Relaxed structures from a DFT study of a C vacancy near the interface of SiO2 on 4H-SiC(1-100)

They can include metastable forms and reference structures, such as a clean host or a free molecule. Learned potentials proposed many of the starting structures, and made any amorphous part.

A periodic cell (C79H4O69Si112, charge -1, net moment 1 μB), relaxed in HSE06:
264
Lattice="12.3112 0 0 0 10.0772 0 -0.1149 0.7693 25.09" pbc="T T T"
Si 7.619 5.169 0.214
Si 4.526 5.282 0.203
C 7.761 7.076 0.22
C 4.607 7.198 0.176
H 3.042 10.037 0.205
Si 1.478 5.295 0.343
C 1.489 7.187 0.263
Si 10.741 5.146 0.385
C 10.737 7.041 0.39
C 6.071 4.582 1.079
Si 6.163 7.776 1.085
Si 6.086 2.698 1.193
Si 12.293 2.65 1.191
Si 3.028 2.788 1.163
C 9.144 4.545 1.158
C 12.298 4.537 1.195
C 3.034 4.683 1.209
Si 3.057 7.767 1.159
Si 9.208 7.762 1.226
Si 12.277 7.762 1.209
C 3.043 9.635 1.227
C 12.228 9.64 1.221
C 6.161 9.66 1.198
C 9.179 9.659 1.218
Si 9.164 2.701 1.283
Si 1.497 0.196 2.07
Si 4.588 0.209 2.067
Si 7.652 0.2 2.136
Si 10.716 0.189 2.125
C 1.528 2.088 2.06
C 4.547 2.109 2.059
C 7.609 2.096 2.139
C 10.736 2.083 2.092
Si 6.108 5.224 2.906
Si 9.174 5.217 2.942
C 3.055 7.142 2.939
C 6.148 7.124 2.876
Si 12.283 5.2 2.97
Si 3.047 5.253 2.976
C 9.202 7.115 2.969
C 12.284 7.101 2.958
C 4.585 4.606 3.829
C 7.642 4.603 3.824
C 10.726 4.594 3.827
Si 1.511 7.746 3.844
Si 4.604 7.761 3.811
Si 7.661 7.755 3.837
C 1.493 9.634 3.837
C 4.592 9.647 3.837
Si 1.516 2.703 3.855
Si 4.564 2.715 3.871
Si 7.617 2.717 3.918
Si 10.734 2.707 3.851
C 1.512 4.591 3.853
Si 10.745 7.734 3.854
C 7.652 9.644 3.881
C 10.728 9.622 3.871
Si 3.039 0.176 4.73
Si 12.274 0.182 4.736
C 9.198 2.085 4.733
C 12.272 2.079 4.715
Si 6.105 0.21 4.769
Si 9.197 0.189 4.756
C 3.043 2.071 4.752
C 6.062 2.105 4.838
Si 1.51 5.216 5.626
Si 4.598 5.236 5.604
Si 10.742 5.228 5.606
Si 7.674 5.258 5.593
C 1.503 7.105 5.611
C 4.599 7.13 5.586
C 7.68 7.142 5.599
C 10.747 7.114 5.616
Si 9.225 2.711 6.5
Si 12.267 2.703 6.484
C 3.055 4.595 6.494
C 9.215 4.602 6.482
C 12.27 4.59 6.497
C 6.158 4.67 6.457
Si -0.031 7.735 6.505
Si 3.052 7.728 6.49
Si 6.134 7.759 6.491
Si 9.213 7.752 6.497
C 3.012 9.59 6.478
C 6.121 9.638 6.507
C 9.213 9.634 6.514
C 12.268 9.62 6.499
Si 3.032 2.672 6.558
Si 6.13 2.801 6.678
C 1.45 2.057 7.352
C 7.728 2.078 7.366
C 10.756 2.087 7.395
Si 1.494 10.247 7.371
Si 4.533 10.272 7.38
Si 7.668 10.274 7.377
Si 10.748 10.267 7.397
Si 6.135 5.248 8.229
Si 3.072 5.214 8.274
Si 9.22 5.227 8.26
Si 12.272 5.218 8.278
C -0.032 7.11 8.286
C 3.064 7.105 8.269
C 6.162 7.129 8.252
C 9.222 7.119 8.268
Si 4.72 2.681 8.71
Si 1.512 2.68 9.101
Si 7.692 2.695 9.117
C 1.499 4.574 9.132
C 4.627 4.595 9.124
C 7.671 4.59 9.084
Si 1.523 7.734 9.144
Si 4.629 7.713 9.139
Si 7.688 7.751 9.147
C 1.505 9.616 9.147
C 4.599 9.567 9.132
C 7.696 9.628 9.14
Si 10.771 2.707 9.178
C 10.738 4.6 9.207
Si 10.74 7.743 9.179
C 10.765 9.632 9.172
C 3.132 2.039 9.769
C 6.119 2.046 9.879
C 9.225 2.075 10.021
Si 3.081 10.228 9.969
Si 6.13 10.254 9.96
Si 9.227 10.272 10.037
C 0.006 2.088 10.09
Si -0.011 10.262 10.072
Si 7.663 5.227 10.822
Si 1.495 5.221 10.89
Si 4.661 5.194 10.925
C 1.527 7.112 10.919
C 4.68 7.086 10.92
C 7.696 7.125 10.929
Si 10.727 5.249 11.009
C 10.721 7.143 10.987
Si 3.091 2.682 11.488
Si 6.074 2.661 11.62
C 3.051 4.568 11.696
Si 3.125 7.681 11.746
C 6.151 9.663 11.733
Si 9.227 2.679 11.78
C 6.217 4.532 11.811
C 9.13 4.557 11.771
Si -0.017 7.749 11.796
Si 6.183 7.791 11.81
C 3.087 9.556 11.763
C 9.234 9.689 11.826
Si 0.009 2.741 11.888
C -0.033 4.637 11.91
Si 9.184 7.814 11.861
C -0.009 9.614 11.872
C 4.537 2.08 12.52
C 1.652 2.042 12.566
C 7.606 2.113 12.589
Si 1.59 10.216 12.647
Si 4.605 10.272 12.603
Si 7.652 10.326 12.636
C 10.76 2.082 12.699
Si 10.775 10.288 12.773
O 8.691 4.929 13.123
O 3.281 6.908 13.203
O -0.06 7.086 13.298
Si 3.001 5.313 13.396
O 6.392 7.503 13.446
Si 7.145 4.426 13.469
O 8.98 7.565 13.496
Si 0.101 5.49 13.592
H 10.704 2.471 13.724
O 2.149 2.518 13.846
O 7.297 2.816 13.828
Si 3.782 2.77 14.04
H 4.639 9.844 14.018
O 1.583 5.224 14.16
O 1.735 9.729 14.193
O 7.616 9.731 14.16
O 4.019 4.39 14.273
Si 7.662 8.106 14.308
O 10.826 9.838 14.357
O 6.638 5.105 14.814
O 11.419 5.084 14.804
O 4.183 2.087 15.429
Si 1.77 9.008 15.63
O 2.794 7.744 15.727
O 7.662 7.84 15.908
O 0.247 8.538 15.943
Si 11.195 9.421 15.877
Si 6.11 5.156 16.33
Si 11.355 4.679 16.364
O 5.079 6.406 16.43
O 11.04 3.094 16.454
O 9.968 8.687 16.603
O 2.298 10.099 16.721
O 11.523 0.619 16.799
Si 3.995 7.526 16.804
Si 4.2 2.837 16.859
O 5.487 3.784 16.912
O 2.959 3.848 17.089
O 10.136 5.437 17.088
O 4.639 9.022 17.058
O 0.459 4.922 17.154
O 7.428 5.266 17.213
Si 8.512 8.359 17.22
Si 11.709 2.033 17.471
O 0.945 2.42 17.728
Si 3.611 10.151 17.677
Si 1.546 3.92 17.845
O 4.204 1.569 17.874
Si 8.791 5.529 17.982
O 7.79 9.638 17.967
O 3.276 7.117 18.204
O 8.671 7.137 18.311
O 11.041 2.143 18.93
O 8.853 4.371 19.134
O 3.218 9.612 19.156
O 1.83 4.324 19.384
Si 3.344 8.037 19.536
Si 8.012 10.208 19.504
O 9.58 9.798 19.651
O 7.881 1.794 19.787
O 4.81 7.785 20.154
Si 8.542 3.266 20.311
O 2.081 7.658 20.443
O 11.698 8.189 20.375
Si 11.274 2.185 20.531
O 7 9.325 20.471
Si 10.666 9.395 20.773
Si 1.218 4.353 20.88
O 0.189 3.113 21.012
O 0.423 5.764 21.048
O 11.518 0.672 21.062
O 9.898 2.824 21.081
Si 0.627 7.373 21.075
Si 6.094 8.085 21.082
O 6.915 6.694 21.269
O 7.775 4.203 21.433
O 2.428 4.152 21.972
O 9.68 8.986 21.975
Si 7.788 5.662 22.182
O 9.226 6.442 22.36
O 5.468 8.378 22.534
O 0.647 7.904 22.585
Si 9.368 7.899 23.096
O 2.93 8.999 23.155
Si 2.738 4.513 23.525
Si 4.468 8.948 23.646
O 7.313 5.476 23.732
Si 1.401 8.802 23.677
O 0.739 10.302 23.71
O 4.086 5.426 23.78
O 4.964 10.508 23.777
O 7.633 0.906 23.901
O 10.473 0.889 23.936
O 1.454 5.425 23.933
O 7.996 8.24 23.934
H 10.672 5.505 24.062
O 10.643 8.116 24.074
Si 11.967 1.041 24.603
Si 6.164 1.127 24.605
O 2.86 3.271 24.601
Si 9.05 1.216 24.653
O -0.096 2.656 24.799
O 5.952 2.733 24.801
O 9.038 2.833 24.871

A periodic cell (C79H4O69Si112, charge -2, net moment 2 μB), relaxed in HSE06:
264
Lattice="12.3112 0 0 0 10.0772 0 -0.1149 0.7693 25.09" pbc="T T T"
Si 4.483 5.295 0.234
Si 7.559 5.267 0.207
C 1.414 7.189 0.245
C 4.535 7.191 0.246
H 2.994 10.028 0.218
Si 10.657 5.163 0.338
Si 1.418 5.301 0.327
C 10.585 7.055 0.306
C 7.585 7.042 0.438
C 6.012 4.572 1.084
Si 12.162 7.763 1.132
Si 6.033 2.702 1.183
Si 12.225 2.667 1.184
Si 2.972 2.799 1.163
C 9.091 4.553 1.154
C 12.227 4.557 1.181
C 2.966 4.687 1.22
Si 6.113 7.737 1.155
Si 9.05 7.727 1.181
Si 2.987 7.765 1.159
C 2.979 9.637 1.244
C 6.098 9.646 1.245
C 12.165 9.646 1.219
C 9.124 9.651 1.236
Si 9.108 2.717 1.263
Si 1.431 0.202 2.063
Si 4.533 0.206 2.071
Si 7.6 0.194 2.135
Si 10.65 0.187 2.12
C 1.465 2.099 2.066
C 4.485 2.108 2.067
C 7.558 2.095 2.137
C 10.678 2.087 2.098
Si 6.049 5.241 2.892
Si 9.113 5.24 2.914
Si 12.211 5.215 2.946
C 12.203 7.116 2.926
Si 2.98 5.265 2.974
C 6.034 7.132 2.977
C 9.149 7.129 2.993
C 2.976 7.151 2.96
Si 1.45 2.722 3.848
Si 10.677 2.719 3.843
C 4.52 4.611 3.839
C 7.583 4.606 3.827
C 10.666 4.604 3.832
Si 7.596 7.741 3.839
Si 10.677 7.741 3.844
Si 1.432 7.761 3.822
Si 4.521 7.764 3.844
C 1.437 9.651 3.85
Si 4.504 2.727 3.852
Si 7.578 2.724 3.888
C 1.441 4.609 3.859
C 7.604 9.639 3.898
C 10.68 9.632 3.883
C 4.524 9.655 3.862
Si 2.984 0.198 4.733
Si 12.218 0.195 4.737
C 9.144 2.088 4.742
C 12.216 2.092 4.728
Si 6.059 0.197 4.751
Si 9.148 0.189 4.753
C 2.988 2.094 4.772
C 6.014 2.094 4.81
Si 1.435 5.249 5.615
Si 4.532 5.246 5.597
Si 7.617 5.245 5.588
Si 10.685 5.237 5.597
C 1.443 7.138 5.617
C 4.529 7.137 5.631
C 7.625 7.129 5.625
C 10.702 7.124 5.629
Si 9.174 2.715 6.496
Si 12.208 2.718 6.485
Si 2.927 2.764 6.535
C 2.98 4.641 6.5
C 6.079 4.633 6.477
C 9.16 4.602 6.492
C 12.213 4.605 6.509
Si 2.994 7.741 6.507
Si 6.088 7.741 6.496
Si 9.167 7.748 6.502
Si 12.226 7.75 6.513
C 2.983 9.634 6.509
C 6.095 9.628 6.513
C 9.174 9.635 6.526
C 12.23 9.636 6.516
Si 6.102 2.759 6.588
C 1.401 2.079 7.372
C 7.66 2.075 7.373
C 10.703 2.093 7.411
Si 4.545 10.186 7.397
Si 1.448 10.267 7.39
Si 7.639 10.264 7.385
Si 10.708 10.271 7.409
Si 6.092 5.241 8.235
Si 3.011 5.231 8.282
Si 9.178 5.23 8.263
Si 12.223 5.227 8.283
C 3.015 7.12 8.294
C 6.117 7.122 8.267
C 9.184 7.121 8.283
C 12.239 7.119 8.302
Si 4.601 2.683 8.807
Si 1.452 2.693 9.122
Si 7.646 2.701 9.122
C 1.451 4.584 9.149
C 4.576 4.588 9.126
C 7.627 4.591 9.092
Si 10.725 2.712 9.189
C 10.696 4.603 9.218
Si 1.475 7.741 9.165
Si 4.59 7.705 9.158
Si 7.651 7.747 9.159
Si 10.703 7.747 9.193
C 1.465 9.625 9.167
C 4.567 9.572 9.156
C 7.661 9.627 9.154
C 10.733 9.637 9.192
C 3.065 2.034 9.807
C 6.066 2.053 9.881
C 9.176 2.074 10.026
Si 3.034 10.22 9.995
Si 6.104 10.255 9.98
C -0.04 2.093 10.117
Si -0.045 10.267 10.101
Si 9.195 10.271 10.053
Si 7.632 5.228 10.829
Si 1.457 5.226 10.909
Si 4.626 5.191 10.944
C 1.494 7.117 10.939
C 4.649 7.085 10.938
C 7.666 7.125 10.94
Si 10.697 5.251 11.019
C 10.694 7.145 11.001
Si 3.047 2.683 11.528
Si 6.041 2.664 11.635
C 3.015 4.571 11.711
C 6.126 9.664 11.747
Si 9.196 2.677 11.786
C 6.188 4.532 11.819
C 9.102 4.554 11.77
Si 3.093 7.682 11.767
Si -0.047 7.755 11.817
Si 6.161 7.791 11.832
C 3.063 9.556 11.78
C 9.214 9.691 11.843
Si -0.024 2.742 11.921
C 12.247 4.64 11.929
Si 9.16 7.814 11.871
C -0.022 9.618 11.903
C 4.507 2.08 12.526
C 1.623 2.036 12.616
C 7.576 2.11 12.591
Si 4.583 10.272 12.621
C 10.722 2.082 12.718
Si 1.581 10.203 12.708
Si 7.632 10.322 12.653
Si 10.76 10.286 12.805
O 8.672 4.924 13.12
O 3.253 6.916 13.224
O 12.225 7.092 13.315
Si 2.98 5.319 13.417
Si 7.128 4.427 13.482
O 6.383 7.51 13.462
O 8.967 7.561 13.499
Si 0.075 5.498 13.614
H 10.654 2.473 13.741
O 7.267 2.814 13.827
O 2.144 2.526 13.883
H 4.627 9.846 14.033
Si 3.782 2.776 14.064
O 1.562 5.226 14.169
O 1.816 9.7 14.24
O 7.603 9.728 14.172
O 4.016 4.399 14.266
Si 7.661 8.101 14.334
O 10.87 9.839 14.379
O 6.656 5.114 14.821
O 11.402 5.099 14.823
O 4.258 2.093 15.42
Si 1.867 8.997 15.709
O 2.869 7.718 15.859
O 7.707 7.832 15.921
Si 11.261 9.393 15.897
O 0.329 8.542 15.96
O 11.114 3.064 16.395
Si 11.402 4.657 16.382
Si 6.194 5.168 16.366
O 5.187 6.429 16.439
O 10.063 8.568 16.552
O 11.53 0.591 16.835
O 2.389 10.094 16.788
Si 4.275 2.844 16.858
O 5.555 3.793 16.916
Si 4.133 7.55 16.9
O 3.021 3.848 17.014
O 4.751 9.07 17.026
O 0.526 4.895 17.13
O 7.543 5.226 17.197
O 10.215 5.394 17.156
Si 8.607 8.332 17.223
Si 11.774 2.028 17.45
O 1.026 2.388 17.646
Si 3.728 10.155 17.732
Si 1.624 3.888 17.803
O 4.28 1.596 17.878
O 7.999 9.665 17.925
Si 8.863 5.509 18.043
O 8.742 7.121 18.317
O 3.596 7.153 18.364
O 11.143 2.25 18.905
O 8.917 4.389 19.211
O 3.433 9.626 19.218
O 1.959 4.265 19.33
Si 8.247 10.199 19.488
O 9.851 9.824 19.571
O 8.08 1.783 19.718
Si 3.779 8.091 19.709
O -0.016 8.399 20.009
Si 8.642 3.222 20.35
O 5.247 7.981 20.257
O 7.257 9.373 20.428
Si 11.4 2.239 20.51
Si 11.078 9.382 20.537
O 2.531 7.656 20.645
Si 1.339 4.42 20.821
O 0.646 5.883 20.882
O 11.757 0.729 20.967
O 0.26 3.232 20.986
Si 0.964 7.48 20.963
O 10.018 2.803 21.103
O 6.917 6.466 21.248
Si 6.579 8.108 21.398
O 7.809 4.019 21.5
O 10.402 8.534 21.671
O 2.495 4.188 21.959
Si 7.82 5.519 22.198
O 9.316 6.203 22.286
O 0.702 7.955 22.486
O 7.916 8.362 22.511
O 5.466 8.262 22.632
Si 9.392 7.805 22.674
O 2.93 9.028 23.225
Si 2.729 4.531 23.526
Si 1.391 8.814 23.654
Si 4.484 8.897 23.682
O 0.694 10.304 23.719
O 4.058 5.44 23.814
O 7.348 5.415 23.762
O 4.938 10.477 23.801
O 7.593 0.863 23.933
O 10.427 0.88 23.927
O 1.419 5.418 23.923
H 10.638 5.467 24.038
O 10.267 8.164 24.022
Si 11.914 1.045 24.594
Si 6.127 1.083 24.633
O 2.818 3.281 24.606
Si 9.005 1.188 24.663
O 5.904 2.696 24.82
O 12.164 2.661 24.803
O 9.001 2.81 24.873

A periodic cell (C79H4O69Si112, charge -3, net moment 1 μB), relaxed in HSE06:
264
Lattice="12.3112 0 0 0 10.0772 0 -0.1149 0.7693 25.09" pbc="T T T"
Si 4.487 5.307 0.239
Si 7.565 5.28 0.214
C 1.419 7.202 0.249
C 4.539 7.204 0.25
H 2.999 10.044 0.227
Si 10.663 5.176 0.345
Si 1.423 5.313 0.333
C 10.59 7.068 0.311
C 7.59 7.056 0.436
C 6.016 4.586 1.085
Si 12.168 7.776 1.141
Si 6.039 2.714 1.187
Si 12.234 2.678 1.194
Si 2.977 2.811 1.17
C 9.097 4.566 1.154
C 12.233 4.569 1.184
C 2.97 4.7 1.221
Si 6.119 7.749 1.164
Si 9.053 7.739 1.188
Si 2.993 7.779 1.169
C 9.129 9.664 1.244
C 12.173 9.659 1.228
Si 9.115 2.729 1.265
C 2.986 9.65 1.252
C 6.103 9.659 1.251
Si 1.44 0.215 2.079
Si 4.538 0.219 2.086
Si 7.603 0.209 2.147
Si 10.656 0.199 2.13
C 1.474 2.112 2.075
C 4.49 2.122 2.066
C 7.566 2.11 2.133
C 10.685 2.099 2.099
Si 6.053 5.255 2.899
Si 9.118 5.253 2.919
C 12.208 7.128 2.929
Si 12.218 5.227 2.953
Si 2.985 5.278 2.98
C 6.038 7.147 2.98
C 9.152 7.143 2.995
C 2.981 7.164 2.963
Si 10.684 2.73 3.848
C 4.525 4.626 3.838
C 7.59 4.621 3.824
C 10.671 4.615 3.831
Si 1.438 7.776 3.834
Si 7.599 7.759 3.848
Si 1.465 2.733 3.866
Si 4.512 2.739 3.858
Si 7.581 2.737 3.889
C 1.446 4.622 3.86
Si 4.525 7.781 3.855
Si 10.681 7.752 3.851
C 10.684 9.643 3.889
C 1.447 9.666 3.861
C 4.529 9.671 3.871
C 7.603 9.655 3.906
Si 12.224 0.205 4.748
C 9.15 2.099 4.737
C 12.223 2.102 4.729
Si 2.997 0.211 4.766
Si 6.056 0.212 4.78
Si 9.149 0.2 4.762
C 3.006 2.109 4.789
C 6.024 2.111 4.796
Si 10.689 5.246 5.602
Si 1.439 5.267 5.62
Si 4.535 5.269 5.601
Si 7.623 5.271 5.588
C 10.704 7.133 5.631
C 1.445 7.153 5.62
C 4.53 7.155 5.632
C 7.628 7.151 5.626
Si 9.169 2.722 6.495
Si 12.22 2.724 6.489
C 9.162 4.61 6.487
C 12.216 4.611 6.506
C 2.974 4.671 6.489
C 6.097 4.672 6.456
Si 3 7.761 6.522
Si 6.083 7.763 6.51
Si 9.166 7.759 6.506
Si 12.229 7.759 6.518
C 2.997 9.643 6.533
C 6.079 9.643 6.536
C 9.174 9.646 6.531
C 12.232 9.645 6.523
Si 2.976 2.803 6.559
Si 6.08 2.809 6.567
C 1.417 2.086 7.364
C 7.649 2.085 7.354
C 10.705 2.098 7.405
Si 1.462 10.273 7.394
Si 7.625 10.273 7.385
Si 10.708 10.277 7.411
Si 4.542 10.265 7.5
Si 6.073 5.226 8.234
Si 3.023 5.219 8.285
Si 9.171 5.225 8.261
Si 12.224 5.221 8.284
C 3.011 7.108 8.298
C 6.114 7.11 8.271
C 9.181 7.116 8.282
C 12.236 7.113 8.301
Si 4.566 2.513 8.611
Si 1.457 2.677 9.119
Si 7.622 2.687 9.105
C 4.569 4.547 9.107
C 1.449 4.571 9.146
C 7.62 4.58 9.083
Si 10.718 2.706 9.185
C 10.692 4.597 9.215
Si 1.475 7.731 9.163
Si 4.585 7.672 9.177
Si 7.643 7.738 9.155
Si 10.7 7.741 9.189
C 4.56 9.501 9.205
C 1.459 9.611 9.17
C 7.657 9.615 9.153
C 10.729 9.631 9.191
C 3.049 2.001 9.8
C 6.048 2.021 9.842
C 9.166 2.064 10.012
Si 3.033 10.193 10.004
Si 6.091 10.228 9.981
Si 9.187 10.262 10.046
C 12.262 2.084 10.11
Si -0.047 10.258 10.096
Si 7.623 5.211 10.818
Si 4.618 5.15 10.91
Si 1.455 5.209 10.901
C 1.49 7.101 10.939
C 7.662 7.11 10.94
Si 10.69 5.239 11.013
C 4.645 7.042 10.953
C 10.692 7.134 10.999
Si 3.044 2.659 11.504
Si 6.027 2.64 11.589
C 3.008 4.546 11.705
Si 9.184 2.662 11.77
C 6.181 4.506 11.803
C 9.095 4.54 11.763
Si -0.048 7.741 11.812
Si 3.093 7.657 11.769
Si 6.152 7.765 11.831
C 3.055 9.53 11.796
C 6.124 9.639 11.755
C 9.209 9.677 11.839
Si -0.028 2.727 11.912
C 12.24 4.625 11.925
Si 9.155 7.801 11.864
C -0.028 9.604 11.903
C 4.504 2.061 12.512
C 1.62 2.019 12.609
C 7.562 2.091 12.57
Si 4.579 10.254 12.618
Si 7.625 10.306 12.645
C 10.713 2.069 12.708
Si 1.576 10.188 12.705
Si 10.754 10.275 12.796
O 8.659 4.905 13.114
O 3.236 6.894 13.233
O 12.225 7.078 13.314
Si 2.974 5.294 13.404
Si 7.113 4.402 13.458
O 6.383 7.491 13.468
O 8.97 7.549 13.498
Si 0.075 5.482 13.602
H 10.641 2.464 13.73
O 7.255 2.791 13.809
O 2.142 2.504 13.88
Si 3.781 2.758 14.043
H 4.624 9.843 14.036
O 1.556 5.199 14.166
O 1.797 9.696 14.248
O 7.609 9.718 14.171
O 4.01 4.38 14.263
Si 7.662 8.092 14.325
O 10.867 9.834 14.379
O 6.649 5.088 14.808
O 11.401 5.095 14.822
O 4.251 2.084 15.412
Si 1.859 8.989 15.707
O 2.862 7.71 15.864
O 7.708 7.826 15.918
Si 11.258 9.39 15.893
O 0.323 8.533 15.973
Si 6.191 5.155 16.348
O 11.114 3.062 16.398
Si 11.402 4.655 16.376
O 5.187 6.42 16.433
O 10.063 8.57 16.56
O 11.531 0.588 16.836
Si 4.27 2.837 16.843
O 2.384 10.084 16.791
O 5.551 3.786 16.914
Si 4.133 7.542 16.893
O 3.019 3.844 17.018
O 4.751 9.063 17.021
O 0.523 4.891 17.134
O 7.54 5.218 17.184
O 10.215 5.39 17.156
Si 8.603 8.329 17.216
Si 11.774 2.025 17.45
O 1.025 2.386 17.656
Si 3.728 10.149 17.723
Si 1.623 3.887 17.805
O 4.278 1.591 17.869
O 7.998 9.661 17.927
Si 8.856 5.505 18.032
O 8.734 7.116 18.312
O 3.603 7.147 18.363
O 11.14 2.248 18.904
O 8.909 4.388 19.205
O 3.44 9.623 19.214
O 1.957 4.271 19.333
Si 8.247 10.199 19.488
O 9.851 9.827 19.575
O 8.079 1.784 19.719
Si 3.784 8.089 19.705
O -0.012 8.406 20.012
Si 8.639 3.225 20.348
O 5.25 7.979 20.256
O 7.254 9.378 20.429
Si 11.399 2.244 20.509
Si 11.079 9.387 20.54
O 2.534 7.657 20.64
Si 1.339 4.428 20.825
O 0.645 5.892 20.886
O 11.756 0.735 20.968
O 0.259 3.24 20.984
Si 0.968 7.489 20.968
O 10.017 2.809 21.1
O 6.916 6.469 21.252
Si 6.579 8.111 21.402
O 7.809 4.024 21.5
O 10.405 8.535 21.672
O 2.493 4.198 21.964
Si 7.822 5.525 22.203
O 9.319 6.208 22.282
O 0.711 7.971 22.487
O 7.919 8.366 22.509
O 5.466 8.273 22.631
Si 9.395 7.809 22.68
O 2.936 9.042 23.225
Si 2.73 4.546 23.534
Si 1.398 8.827 23.663
Si 4.489 8.908 23.69
O 0.698 10.316 23.722
O 7.354 5.424 23.764
O 4.06 5.455 23.814
O 4.95 10.487 23.801
O 7.6 0.875 23.939
O 10.434 0.889 23.935
O 1.421 5.435 23.923
H 10.646 5.487 24.043
O 10.27 8.168 24.023
Si 6.133 1.095 24.643
Si 11.921 1.056 24.607
O 2.819 3.295 24.607
Si 9.012 1.199 24.674
O 5.91 2.708 24.82
O 12.173 2.672 24.808
O 9.012 2.823 24.872
